Relaxed structures from a DFT study of SiI4 adsorbed on hydroxylated monoclinic HfO2(-111), with 2.3 terminal OH and 2.3 bridging OH per nm²

They can include metastable forms and reference structures, such as a clean host or a free molecule. Learned potentials proposed many of the starting structures, and made any amorphous part.

A slab (H12Hf36I4O78Si), relaxed in r2SCAN+rVV10 with the first 45 atoms held:
131
Lattice="11.8704 0 0 -4.9449 11.0328 0 0 0 32" pbc="T T F"
H 5.751 0.775 5.004
H 0.148 4.439 5
H 6.411 8.122 5.001
O 6.536 0.742 5.556
O 0.933 4.409 5.553
O 7.196 8.091 5.554
H 7.313 2.317 5.789
H 1.708 5.995 5.787
H -3.897 9.674 5.787
O 7.827 3.063 6.194
O 2.221 6.74 6.193
O -3.384 10.418 6.194
O 10.59 0.437 6.717
O 4.985 4.115 6.717
O -0.62 7.793 6.717
O 4.18 0.523 6.891
O -1.425 4.201 6.891
O 4.84 7.878 6.891
O 1.743 1.992 7.309
Hf 9.5 2.307 7.263
O 8.008 5.67 7.308
Hf 3.895 5.984 7.263
O 2.403 9.348 7.307
Hf -1.71 9.662 7.263
Hf 6.26 0.164 7.485
O 8.253 0.694 7.528
Hf 3.756 2.563 7.468
Hf 0.655 3.841 7.484
O 2.648 4.372 7.528
Hf -1.849 6.241 7.467
Hf 6.92 7.519 7.484
O -2.957 8.05 7.527
Hf 4.416 9.918 7.467
Hf 0.508 0.409 7.787
Hf 6.774 4.087 7.787
Hf 1.168 7.764 7.787
O 5.817 2.115 8.188
O 0.213 5.793 8.187
O 6.478 9.47 8.187
O -0.555 2.245 8.378
O 5.71 5.923 8.378
O 0.104 9.6 8.378
O 8.502 3.201 8.729
O 2.897 6.879 8.728
O -2.708 10.556 8.728
O 3.695 2.759 9.434
O -1.905 6.436 9.431
O 4.367 10.137 9.432
O 6.615 0.153 9.791
O 1.012 3.834 9.794
O 7.272 7.502 9.791
O 0.206 0.307 9.94
O 6.458 3.971 9.932
O 0.867 7.651 9.952
Hf 5.498 1.97 10.293
Hf -0.116 5.653 10.283
Hf 6.153 9.343 10.298
Hf 5.988 5.951 10.539
O 4.225 0.41 10.603
Hf -0.27 2.284 10.566
O -1.384 4.087 10.603
O 4.884 7.77 10.594
Hf 0.392 9.644 10.597
O 9.637 1.687 10.704
Hf 8.506 3.49 10.75
O 4.002 5.359 10.667
Hf 2.91 7.192 10.739
O -1.576 9.022 10.695
Hf -2.684 10.843 10.753
Hf 8.363 0.123 10.992
Hf 2.764 3.787 10.975
Hf -2.855 7.468 10.975
O 8.014 5.457 11.338
O 2.446 9.164 11.335
O 1.768 1.787 11.352
O 7.234 1.955 11.505
O 1.618 5.634 11.542
O -3.962 9.317 11.492
O 4.547 2.996 11.845
O -1.065 6.612 11.849
O 5.21 10.355 11.847
O -0.231 2.634 12.616
O 5.94 6.184 12.571
O 0.396 9.924 12.614
O 8.806 3.522 12.929
O 3.227 7.205 12.886
O -2.369 10.903 12.947
O -3.23 7.321 13.032
O 2.412 3.678 13.072
O 3.108 11.027 13.086
Hf 1.504 1.657 13.476
Hf 7.709 5.367 13.484
Hf 2.128 9.059 13.486
Hf 2.01 5.638 13.694
O 6.261 8.734 13.706
O 5.59 1.396 13.816
Hf 7.581 1.916 13.839
Hf 4.499 3.219 13.806
Hf -1.113 6.899 13.791
Hf -3.594 9.264 13.775
Hf 5.165 10.56 13.821
O 0.259 0.081 13.932
O 0.912 7.442 13.912
O 6.505 3.773 14.007
O 0.062 5.057 14.032
Hf 5.012 7.171 14.042
Hf -1.314 3.488 14.064
O -1.532 8.849 14.238
Hf -0.614 10.84 14.219
O 9.697 1.578 14.373
O 3.974 5.245 14.445
O 3.246 1.743 14.534
O -2.366 5.374 14.491
O 3.941 9.002 14.562
O 6.669 6.384 15.088
O 1.2 10.037 15.061
O 0.421 2.537 15.215
H 7.213 7.13 15.48
H 1.667 10.729 15.581
O 7.988 8.584 15.662
O 7.385 1.365 15.766
O 1.911 5.709 15.965
H 8.177 1.346 16.311
H -3.159 8.742 16.286
H 2.592 5.187 16.412
H 1.071 5.525 16.405
Si 0.13 2.249 16.763
I -1.375 10.616 17.044
I 11.205 0.004 17.282
I 10.11 3.799 17.267
I 1.95 2.949 18.228

A slab (H12Hf36I4O78Si), relaxed in r2SCAN+rVV10 with the first 45 atoms held:
131
Lattice="11.8704 0 0 -4.9449 11.0328 0 0 0 32" pbc="T T F"
H 5.751 0.775 5.004
H 0.148 4.439 5
H 6.411 8.122 5.001
O 6.536 0.742 5.556
O 0.933 4.409 5.553
O 7.196 8.091 5.554
H 7.313 2.317 5.789
H 1.708 5.995 5.787
H -3.897 9.674 5.787
O 7.827 3.063 6.194
O 2.221 6.74 6.193
O -3.384 10.418 6.194
O 10.59 0.437 6.717
O 4.985 4.115 6.717
O -0.62 7.793 6.717
O 4.18 0.523 6.891
O -1.425 4.201 6.891
O 4.84 7.878 6.891
O 1.743 1.992 7.309
Hf 9.5 2.307 7.263
O 8.008 5.67 7.308
Hf 3.895 5.984 7.263
O 2.403 9.348 7.307
Hf -1.71 9.662 7.263
Hf 6.26 0.164 7.485
O 8.253 0.694 7.528
Hf 3.756 2.563 7.468
Hf 0.655 3.841 7.484
O 2.648 4.372 7.528
Hf -1.849 6.241 7.467
Hf 6.92 7.519 7.484
O -2.957 8.05 7.527
Hf 4.416 9.918 7.467
Hf 0.508 0.409 7.787
Hf 6.774 4.087 7.787
Hf 1.168 7.764 7.787
O 5.817 2.115 8.188
O 0.213 5.793 8.187
O 6.478 9.47 8.187
O -0.555 2.245 8.378
O 5.71 5.923 8.378
O 0.104 9.6 8.378
O 8.502 3.201 8.729
O 2.897 6.879 8.728
O -2.708 10.556 8.728
O 3.697 2.772 9.432
O -1.901 6.453 9.449
O 4.365 10.127 9.431
O 6.612 0.148 9.774
O 1.006 3.849 9.81
O 7.288 7.501 9.803
O 0.202 0.295 9.937
O 6.464 3.982 9.94
O 0.872 7.649 9.952
Hf 5.487 1.974 10.296
Hf -0.144 5.676 10.334
Hf 6.167 9.331 10.294
Hf -0.272 2.285 10.538
Hf 0.396 9.635 10.543
O 4.219 0.408 10.598
O -1.391 4.088 10.614
Hf 6 5.967 10.556
O 4.881 7.777 10.581
O 9.626 1.684 10.671
Hf 8.498 3.493 10.749
O 4.013 5.365 10.688
Hf 2.922 7.194 10.743
O -1.574 9.025 10.694
Hf -2.698 10.829 10.742
Hf 8.362 0.125 10.972
Hf 2.769 3.785 10.979
Hf -2.822 7.456 11.047
O 1.767 1.786 11.323
O 2.437 9.168 11.342
O 8.024 5.468 11.366
O 7.222 1.945 11.488
O -3.97 9.295 11.518
O 1.643 5.636 11.564
O 5.22 10.368 11.842
O 4.53 2.98 11.854
O -1.061 6.627 11.925
O -0.264 2.555 12.579
O 5.97 6.274 12.58
O 0.407 9.941 12.564
O 8.795 3.473 12.889
O 3.223 7.254 12.901
O -2.427 10.897 12.892
O 8.046 0.02 13.074
O 2.392 3.628 13.084
O -3.188 7.333 13.14
Hf 1.492 1.654 13.441
Hf 7.707 5.368 13.496
Hf 2.129 9.062 13.497
Hf 1.99 5.628 13.674
O 5.591 1.407 13.772
Hf 7.572 1.936 13.806
Hf 4.476 3.208 13.838
O 6.246 8.774 13.774
Hf -3.617 9.281 13.832
Hf 5.159 10.591 13.8
O 6.488 3.782 13.941
O 0.047 5.035 13.901
O 0.938 7.441 13.948
Hf -1.309 3.477 14.012
Hf -1.119 6.893 14.017
Hf -0.608 10.827 14.03
O 0.251 0.119 14.058
Hf 4.993 7.184 14.082
O 4.005 5.256 14.297
O -1.538 8.97 14.319
O 9.675 1.594 14.46
O 9.487 5.252 14.493
O 3.226 1.63 14.55
O 3.917 9.09 14.552
O 6.676 6.381 15.093
O 1.077 10.077 15.087
O 0.393 2.678 15.185
H 7.198 7.111 15.521
H 1.581 10.806 15.521
H 1.247 3.827 15.716
O -3.856 8.683 15.74
O 7.3 1.411 15.759
H 0.175 1.969 15.802
O 1.908 4.611 15.801
H 8.102 1.381 16.288
H -3.073 8.491 16.277
I -0.866 6.899 16.956
I 4.866 3.36 17.051
Si 2.852 4.782 17.126
I 3.522 7.143 17.134
I 1.602 4.194 19.11

A slab (H12Hf36I4O78Si), relaxed in r2SCAN+rVV10 with the first 45 atoms held:
131
Lattice="11.8704 0 0 -4.9449 11.0328 0 0 0 32" pbc="T T F"
H 5.751 0.775 5.004
H 0.148 4.439 5
H 6.411 8.122 5.001
O 6.536 0.742 5.556
O 0.933 4.409 5.553
O 7.196 8.091 5.554
H 7.313 2.317 5.789
H 1.708 5.995 5.787
H -3.897 9.674 5.787
O 7.827 3.063 6.194
O 2.221 6.74 6.193
O -3.384 10.418 6.194
O 10.59 0.437 6.717
O 4.985 4.115 6.717
O -0.62 7.793 6.717
O 4.18 0.523 6.891
O -1.425 4.201 6.891
O 4.84 7.878 6.891
O 1.743 1.992 7.309
Hf 9.5 2.307 7.263
O 8.008 5.67 7.308
Hf 3.895 5.984 7.263
O 2.403 9.348 7.307
Hf -1.71 9.662 7.263
Hf 6.26 0.164 7.485
O 8.253 0.694 7.528
Hf 3.756 2.563 7.468
Hf 0.655 3.841 7.484
O 2.648 4.372 7.528
Hf -1.849 6.241 7.467
Hf 6.92 7.519 7.484
O -2.957 8.05 7.527
Hf 4.416 9.918 7.467
Hf 0.508 0.409 7.787
Hf 6.774 4.087 7.787
Hf 1.168 7.764 7.787
O 5.817 2.115 8.188
O 0.213 5.793 8.187
O 6.478 9.47 8.187
O -0.555 2.245 8.378
O 5.71 5.923 8.378
O 0.104 9.6 8.378
O 8.502 3.201 8.729
O 2.897 6.879 8.728
O -2.708 10.556 8.728
O 3.698 2.777 9.44
O -1.903 6.429 9.428
O 4.357 10.131 9.434
O 6.619 0.164 9.805
O 1.009 3.818 9.805
O 7.276 7.492 9.775
O 0.198 0.305 9.94
O 6.475 3.971 9.946
O 0.873 7.661 9.941
Hf 5.465 1.994 10.322
Hf -0.098 5.649 10.291
Hf 6.147 9.33 10.295
Hf 5.999 5.951 10.537
Hf 0.394 9.649 10.538
O 4.213 0.412 10.589
Hf -0.274 2.281 10.58
O -1.378 4.091 10.631
O 4.88 7.764 10.581
O 9.616 1.675 10.67
Hf 8.526 3.492 10.748
O 4.029 5.355 10.689
Hf 2.909 7.169 10.746
O -1.579 9.04 10.668
Hf -2.709 10.85 10.744
Hf 8.381 0.103 10.996
Hf 2.78 3.786 11.022
Hf -2.844 7.481 10.955
O 1.741 1.798 11.363
O 8.055 5.455 11.356
O 2.436 9.164 11.353
O 7.235 1.956 11.54
O 1.636 5.621 11.505
O -3.98 9.302 11.477
O -1.039 6.7 11.823
O 4.523 2.95 11.898
O 5.202 10.319 11.861
O 6.016 6.279 12.545
O -0.383 2.483 12.641
O 0.422 9.969 12.574
O 3.187 7.216 12.884
O -2.39 10.824 12.877
O 8.862 3.477 12.972
O -3.167 7.374 13.037
O 8.103 0.029 13.136
O 2.408 3.656 13.117
Hf 1.447 1.665 13.48
Hf 7.73 5.38 13.484
Hf 2.14 9.026 13.479
Hf 7.524 1.978 13.701
O -0.015 5.096 13.739
Hf 2.001 5.615 13.803
Hf -1.11 6.939 13.773
O 6.263 8.737 13.753
Hf -3.607 9.277 13.781
O 0.242 0.073 13.92
O 5.617 1.405 13.855
O 6.489 3.802 13.857
Hf 5.186 10.475 13.871
Hf 4.444 3.223 13.971
Hf 4.997 7.125 14.026
O 0.911 7.462 13.985
Hf -0.624 10.83 14.037
Hf -1.22 3.584 14.141
O 4.056 5.289 14.309
O -1.53 8.938 14.416
O 3.219 1.566 14.493
O -2.346 5.436 14.493
O 3.903 8.948 14.542
O 9.531 1.554 14.814
O 0.49 2.698 15.051
O 6.69 6.378 15.065
O 1.085 10.031 15.086
H 1 3.392 15.537
H 7.207 7.112 15.492
O 1.736 5.057 15.718
O -3.864 8.64 15.699
O 7.477 1.819 15.852
H 1.106 9.631 15.961
H 2.508 4.911 16.281
H -3.085 8.61 16.26
H 6.689 2.041 16.415
Si 9.022 1.51 16.499
I 4.688 3.24 16.947
I 5.708 10.611 16.901
I 10.063 3.696 17.189
I 7.882 1.021 18.793

A slab (H12Hf36I4O78Si), relaxed in r2SCAN+rVV10 with the first 45 atoms held:
131
Lattice="11.8704 0 0 -4.9449 11.0328 0 0 0 32" pbc="T T F"
H 5.751 0.775 5.004
H 0.148 4.439 5
H 6.411 8.122 5.001
O 6.536 0.742 5.556
O 0.933 4.409 5.553
O 7.196 8.091 5.554
H 7.313 2.317 5.789
H 1.708 5.995 5.787
H -3.897 9.674 5.787
O 7.827 3.063 6.194
O 2.221 6.74 6.193
O -3.384 10.418 6.194
O 10.59 0.437 6.717
O 4.985 4.115 6.717
O -0.62 7.793 6.717
O 4.18 0.523 6.891
O -1.425 4.201 6.891
O 4.84 7.878 6.891
O 1.743 1.992 7.309
Hf 9.5 2.307 7.263
O 8.008 5.67 7.308
Hf 3.895 5.984 7.263
O 2.403 9.348 7.307
Hf -1.71 9.662 7.263
Hf 6.26 0.164 7.485
O 8.253 0.694 7.528
Hf 3.756 2.563 7.468
Hf 0.655 3.841 7.484
O 2.648 4.372 7.528
Hf -1.849 6.241 7.467
Hf 6.92 7.519 7.484
O -2.957 8.05 7.527
Hf 4.416 9.918 7.467
Hf 0.508 0.409 7.787
Hf 6.774 4.087 7.787
Hf 1.168 7.764 7.787
O 5.817 2.115 8.188
O 0.213 5.793 8.187
O 6.478 9.47 8.187
O -0.555 2.245 8.378
O 5.71 5.923 8.378
O 0.104 9.6 8.378
O 8.502 3.201 8.729
O 2.897 6.879 8.728
O -2.708 10.556 8.728
O 3.705 2.776 9.443
O -1.897 6.456 9.43
O 4.36 10.134 9.432
O 6.612 0.169 9.802
O 1.021 3.823 9.802
O 7.278 7.51 9.776
O 0.198 0.3 9.936
O 6.471 3.973 9.949
O 0.864 7.658 9.943
Hf 5.471 1.991 10.321
Hf -0.103 5.656 10.295
Hf 6.153 9.331 10.29
Hf -0.268 2.283 10.547
Hf 6.001 5.961 10.542
O 4.214 0.407 10.589
O -1.381 4.095 10.581
O 4.876 7.771 10.569
Hf 0.389 9.649 10.561
O 9.616 1.685 10.681
Hf 8.521 3.513 10.741
O 4.035 5.348 10.711
Hf 2.909 7.169 10.742
O -1.574 9.039 10.703
Hf -2.704 10.848 10.754
Hf 8.365 0.116 10.979
Hf 2.779 3.775 11.023
Hf -2.847 7.479 10.978
O 8.046 5.485 11.332
O 2.421 9.157 11.332
O 1.751 1.783 11.359
O 7.237 1.958 11.549
O 1.641 5.626 11.51
O -3.979 9.307 11.497
O -1.058 6.668 11.843
O 5.195 10.343 11.849
O 4.525 2.903 11.916
O 6.032 6.325 12.543
O -0.308 2.554 12.578
O 0.426 10.002 12.613
O 8.846 3.552 12.893
O 3.208 7.254 12.884
O -2.394 10.86 12.921
O 2.405 3.653 13.098
O -3.166 7.356 13.075
O 3.068 11.018 13.089
Hf 1.452 1.687 13.498
Hf 7.743 5.393 13.482
Hf 2.159 9.029 13.461
Hf 7.61 1.984 13.694
O 6.486 3.816 13.765
O -0.016 5.07 13.759
Hf 1.991 5.607 13.772
Hf -1.11 6.894 13.807
O 6.267 8.771 13.772
Hf -3.613 9.286 13.814
Hf 5.152 10.568 13.813
O 0.914 7.449 13.941
O 0.236 0.102 13.993
Hf 4.484 3.248 13.958
Hf 5.014 7.169 14.024
O 5.697 1.397 14.084
Hf -1.261 3.487 14.062
Hf -0.636 10.852 14.093
O 4.058 5.303 14.263
O 9.603 1.534 14.39
O -1.513 8.922 14.383
O 3.235 1.631 14.497
O -2.345 5.359 14.565
O 3.916 9.017 14.571
O 0.402 2.703 15.1
O 6.686 6.383 15.073
O 1.118 9.923 15.176
H 0.946 3.459 15.476
H 7.202 7.105 15.514
O 1.771 4.901 15.667
O -3.867 8.698 15.735
O 7.79 2.705 15.807
H 6.958 3.056 16.235
H 2.572 4.758 16.192
H -3.089 8.682 16.299
H 8.184 2.071 16.426
Si 1.024 9.724 16.765
I 4.832 3.591 16.993
I -1.095 10.828 17.36
I 0.932 7.415 17.471
I 2.929 10.794 17.887
